Relaxed structures from a DFT study of Pb on Al's site in GaAlAs2 (P-4m2)

They can include metastable forms and reference structures, such as a clean host or a free molecule. Learned potentials proposed many of the starting structures, and made any amorphous part.

A periodic cell (Al11As24Ga12Pb, charge +1), relaxed in HSE06:
48
Lattice="-4.0142 -8.0284 -5.6691 4.0142 -8.0284 5.6691 -8.0284 4.0142 5.6691" pbc="T T T"
Al -6.054 -6.032 -2.833
As -5.991 -4.022 -1.452
As -2.02 -12.046 -1.446
As -6.012 -8.03 -1.428
As -1.993 -8.165 -1.308
As -1.988 -3.878 -1.314
Ga -8.008 -4.059 -0.053
Ga -8.016 -8.03 0
Ga -4.049 -8.033 0.041
Ga -4.043 -4.009 0.039
As -0.139 -14.054 1.283
As -7.859 -2.004 1.293
As 0.009 -10.054 1.424
As -4.012 -10.049 1.428
As -8.01 -6.018 1.413
As -4.001 -6.02 1.43
As 0.02 -6.017 1.423
As -3.985 -1.99 1.424
As 0.016 -1.991 1.43
Al -6.019 -10.04 2.826
Al -2.002 -10.033 2.825
Al -10.016 -6.05 2.812
Al -6.01 -6.015 2.831
Al -1.986 -6.008 2.828
Pb -10.029 -2.012 2.812
Al -1.987 -2.009 2.84
Al -5.961 -1.998 2.86
As -6.015 -12.048 4.225
As -6.013 -8.029 4.225
As -1.982 -8.021 4.214
As 1.998 -8.024 4.221
As -6.009 -4.014 4.24
As -1.998 -4.012 4.239
As -6.007 0.012 4.241
Ga -8.032 -7.985 5.61
Ga -3.994 -7.979 5.613
Ga 0.005 -8.023 5.662
Ga -7.967 -4.017 5.709
Ga -4 -4.007 5.663
Ga 0.001 -4.013 5.665
Ga -7.964 0.008 5.709
As -4.009 -6.018 7.077
As -0.01 -6.022 7.077
As -4.005 -2.007 7.082
Al -6.011 -5.989 8.477
Al -2.007 -6.023 8.488
Al -6.002 -2.005 8.496
Ga -4.016 -4.063 11.281

A periodic cell (Al11As24Ga12Pb, net moment 1 μB), relaxed in HSE06:
48
Lattice="-4.0142 -8.0284 -5.6691 4.0142 -8.0284 5.6691 -8.0284 4.0142 5.6691" pbc="T T T"
Al -6.045 -6.042 -2.868
As -2.027 -12.055 -1.458
As -5.978 -4.04 -1.472
As -6.011 -8.02 -1.423
As -1.992 -3.789 -1.251
As -2.007 -8.25 -1.244
Ga -7.987 -4.058 -0.071
Ga -8.024 -8.02 -0.01
Ga -4.044 -3.983 0.044
Ga -4.053 -8.059 0.06
As -7.76 -2.002 1.21
As -0.166 -14.065 1.253
As 0.01 -10.078 1.435
As -8.014 -6.015 1.414
As -4.002 -6.015 1.422
As 0.032 -6.011 1.405
As -4.03 -10.067 1.457
As -3.972 -1.98 1.452
As 0.036 -1.959 1.454
Al -6.036 -10.05 2.843
Al -2.002 -10.036 2.832
Al -10.01 -6.045 2.836
Al -6.009 -6.017 2.826
Al -1.972 -5.994 2.803
Pb -9.973 -2.012 2.838
Al -5.962 -1.987 2.851
Al -1.967 -2 2.852
As -6.021 -12.062 4.231
As -6.024 -8.026 4.223
As -1.968 -8 4.191
As 1.986 -8.021 4.203
As -6.022 -4.013 4.235
As -2.002 -4.013 4.238
As -6.026 0.023 4.245
Ga -8.051 -8.009 5.612
Ga -3.979 -7.985 5.588
Ga 0.007 -8.031 5.66
Ga -7.983 -4.044 5.72
Ga -4.012 -4.014 5.657
Ga 0.001 -4.014 5.662
Ga -7.977 0.048 5.729
As -4.029 -6.027 7.071
As -0.029 -6.025 7.073
As -4.005 -2.004 7.07
Al -6.025 -5.997 8.494
Al -2.026 -6.022 8.48
Al -5.999 -2.005 8.493
Ga -4.037 -4.052 11.271

A periodic cell (Al11As24Ga12Pb, charge -1), relaxed in HSE06:
48
Lattice="-4.0142 -8.0284 -5.6691 4.0142 -8.0284 5.6691 -8.0284 4.0142 5.6691" pbc="T T T"
Al -5.975 -6.086 -2.891
Al -2.016 -10.055 -2.767
As -5.994 -4.113 -1.492
As -2.04 -12.07 -1.414
As -6.025 -8.026 -1.393
As -2.078 -8.174 -1.271
As -2.054 -3.884 -1.314
Ga -8.026 -4.094 -0.088
Ga -0.041 -12.058 0.011
Ga -4.067 -3.967 0.038
Ga -0.022 -3.94 0.018
Ga -4.065 -8.057 0.094
Ga -0.043 -8.076 0.057
As -7.225 -1.998 0.772
As -0.004 -14.08 1.361
As -8.065 -6.019 1.437
As -4.025 -5.995 1.436
As 0.022 -5.987 1.371
As -4.043 -10.064 1.502
As -0.029 -10.074 1.473
As -3.933 -1.983 1.488
As 0.042 -1.967 1.459
Pb -9.576 -2.033 2.672
Al -6.043 -6.004 2.827
Al -1.966 -5.952 2.78
Al 1.989 -6.02 2.833
Al -5.967 -1.987 2.828
Al -6.059 -10.053 2.863
Al -2.029 -10.039 2.916
Al 1.97 -10.021 2.874
Al -1.942 -1.995 2.876
As -6.057 -12.087 4.221
As -6.073 -8.013 4.226
As 1.975 -8.014 4.235
As -1.984 -7.93 4.173
As -6.084 -4.002 4.247
As -6.06 0.02 4.241
As -2.021 -4.003 4.263
Ga 3.987 -8.033 5.644
Ga -4.022 -7.944 5.58
Ga -0.028 -8.041 5.672
Ga -4.06 -4.002 5.662
Ga -0.02 -4.018 5.704
Ga -4.047 0.009 5.668
As -4.069 -6.012 7.088
As -0.012 -6.041 7.091
As -4.034 -2 7.086
Al -2.034 -6.037 8.463

A periodic cell (Al11As24Ga12Pb, charge +1), relaxed in DD-RSH-CAM:
48
Lattice="-4.0142 -8.0284 -5.6691 4.0142 -8.0284 5.6691 -8.0284 4.0142 5.6691" pbc="T T T"
Al -6.058 -6.033 -2.833
As -2.019 -12.047 -1.451
As -5.992 -4.021 -1.459
As -6.01 -8.03 -1.433
As -1.995 -8.171 -1.308
As -1.986 -3.872 -1.313
Ga -8.007 -4.062 -0.053
Ga -8.016 -8.027 -0.002
Ga -4.051 -8.035 0.044
Ga -4.045 -4.007 0.039
As -0.146 -14.056 1.286
As -7.852 -2.002 1.29
As -4.012 -10.052 1.437
As 0.008 -10.053 1.427
As -8.01 -6.02 1.422
As -4.001 -6.018 1.432
As 0.019 -6.019 1.432
As -3.984 -1.991 1.433
As 0.016 -1.988 1.433
Al -6.021 -10.04 2.826
Al -2.001 -10.032 2.825
Al -10.018 -6.052 2.812
Al -6.008 -6.015 2.831
Al -1.988 -6.009 2.828
Pb -10.027 -2.012 2.812
Al -1.985 -2.008 2.841
Al -5.961 -1.999 2.86
As -6.013 -12.047 4.22
As -6.015 -8.029 4.219
As -1.979 -8.021 4.209
As 1.995 -8.023 4.214
As -6.007 -4.014 4.235
As -2 -4.012 4.234
As -6.009 0.012 4.235
Ga -8.032 -7.985 5.61
Ga -3.993 -7.975 5.61
Ga 0.005 -8.025 5.664
Ga -7.966 -4.016 5.709
Ga -4 -4.009 5.665
Ga 0 -4.011 5.663
Ga -7.962 0.007 5.712
As -4.009 -6.02 7.085
As -0.011 -6.02 7.079
As -4.005 -2.005 7.084
Al -6.013 -5.988 8.477
Al -2.006 -6.022 8.488
Al -6 -2.005 8.495
Ga -4.017 -4.064 11.277

A periodic cell (Al11As24Ga12Pb, net moment 1 μB), relaxed in DD-RSH-CAM:
48
Lattice="-4.0142 -8.0284 -5.6691 4.0142 -8.0284 5.6691 -8.0284 4.0142 5.6691" pbc="T T T"
Al -6.043 -6.042 -2.868
As -2.03 -12.056 -1.466
As -5.975 -4.04 -1.479
As -6.014 -8.021 -1.431
As -2.005 -8.251 -1.251
As -1.994 -3.79 -1.259
Ga -7.988 -4.055 -0.073
Ga -8.023 -8.022 -0.006
Ga -4.044 -3.985 0.048
Ga -4.054 -8.056 0.057
As -7.76 -2.004 1.221
As -0.166 -14.062 1.257
As 0.01 -10.08 1.445
As -8.014 -6.012 1.418
As -4.001 -6.017 1.432
As 0.033 -6.008 1.409
As -4.03 -10.064 1.461
As -3.972 -1.977 1.456
As 0.036 -1.961 1.464
Al -6.034 -10.05 2.843
Al -2.004 -10.036 2.831
Al -10.008 -6.045 2.836
Al -6.011 -6.018 2.826
Al -1.97 -5.994 2.802
Pb -9.975 -2.013 2.838
Al -5.96 -1.987 2.851
Al -1.969 -2.001 2.852
As -6.023 -12.062 4.223
As -6.021 -8.027 4.217
As -1.97 -8 4.183
As 1.989 -8.021 4.197
As -6.025 -4.013 4.227
As -1.999 -4.013 4.231
As -6.023 0.022 4.238
Ga -8.052 -8.006 5.609
Ga -3.979 -7.987 5.592
Ga 0.006 -8.028 5.658
Ga -7.983 -4.046 5.723
Ga -4.013 -4.011 5.655
Ga 0.002 -4.016 5.666
Ga -7.977 0.051 5.727
As -4.029 -6.024 7.075
As -0.029 -6.027 7.083
As -4.005 -2.006 7.08
Al -6.023 -5.997 8.494
Al -2.027 -6.023 8.48
Al -6.001 -2.006 8.492
Ga -4.036 -4.054 11.275

A periodic cell (Al11As24Ga12Pb, charge -1), relaxed in DD-RSH-CAM:
48
Lattice="-4.0142 -8.0284 -5.6691 4.0142 -8.0284 5.6691 -8.0284 4.0142 5.6691" pbc="T T T"
Al -5.975 -6.088 -2.893
Al -2.019 -10.058 -2.766
As -5.997 -4.115 -1.5
As -2.038 -12.072 -1.417
As -6.024 -8.024 -1.397
As -2.084 -8.179 -1.275
As -2.058 -3.881 -1.319
Ga -8.025 -4.099 -0.089
Ga -0.04 -12.059 0.015
Ga -4.035 -12.043 0.034
Ga -4.073 -3.963 0.037
Ga -0.023 -3.941 0.017
Ga -4.069 -8.058 0.098
Ga -0.044 -8.075 0.054
As -7.22 -1.996 0.768
As 0.005 -14.082 1.373
As -8.067 -6.02 1.448
As -4.025 -5.991 1.438
As 0.025 -5.989 1.374
As -4.043 -10.065 1.511
As -0.033 -10.072 1.476
As -3.93 -1.986 1.499
As 0.041 -1.965 1.462
Pb -9.555 -2.035 2.674
Al -6.04 -6.003 2.827
Al 1.993 -6.02 2.833
Al -1.965 -5.95 2.777
Al -5.968 -1.988 2.828
Al -6.061 -10.053 2.864
Al -2.029 -10.038 2.92
Al 1.965 -10.018 2.874
Al -1.938 -1.995 2.88
As -6.056 -12.087 4.217
As -6.076 -8.014 4.221
As 1.972 -8.012 4.231
As -1.982 -7.927 4.167
As -6.084 -4.001 4.241
As -6.064 0.02 4.233
As -2.023 -4.005 4.259
Ga 3.986 -8.033 5.644
Ga -4.022 -7.939 5.576
Ga -0.029 -8.046 5.675
Ga -4.06 -4.004 5.663
Ga -4.049 0.013 5.665
As -4.072 -6.013 7.098
As -0.012 -6.04 7.092
As -4.033 -1.998 7.086
Al -2.032 -6.036 8.462
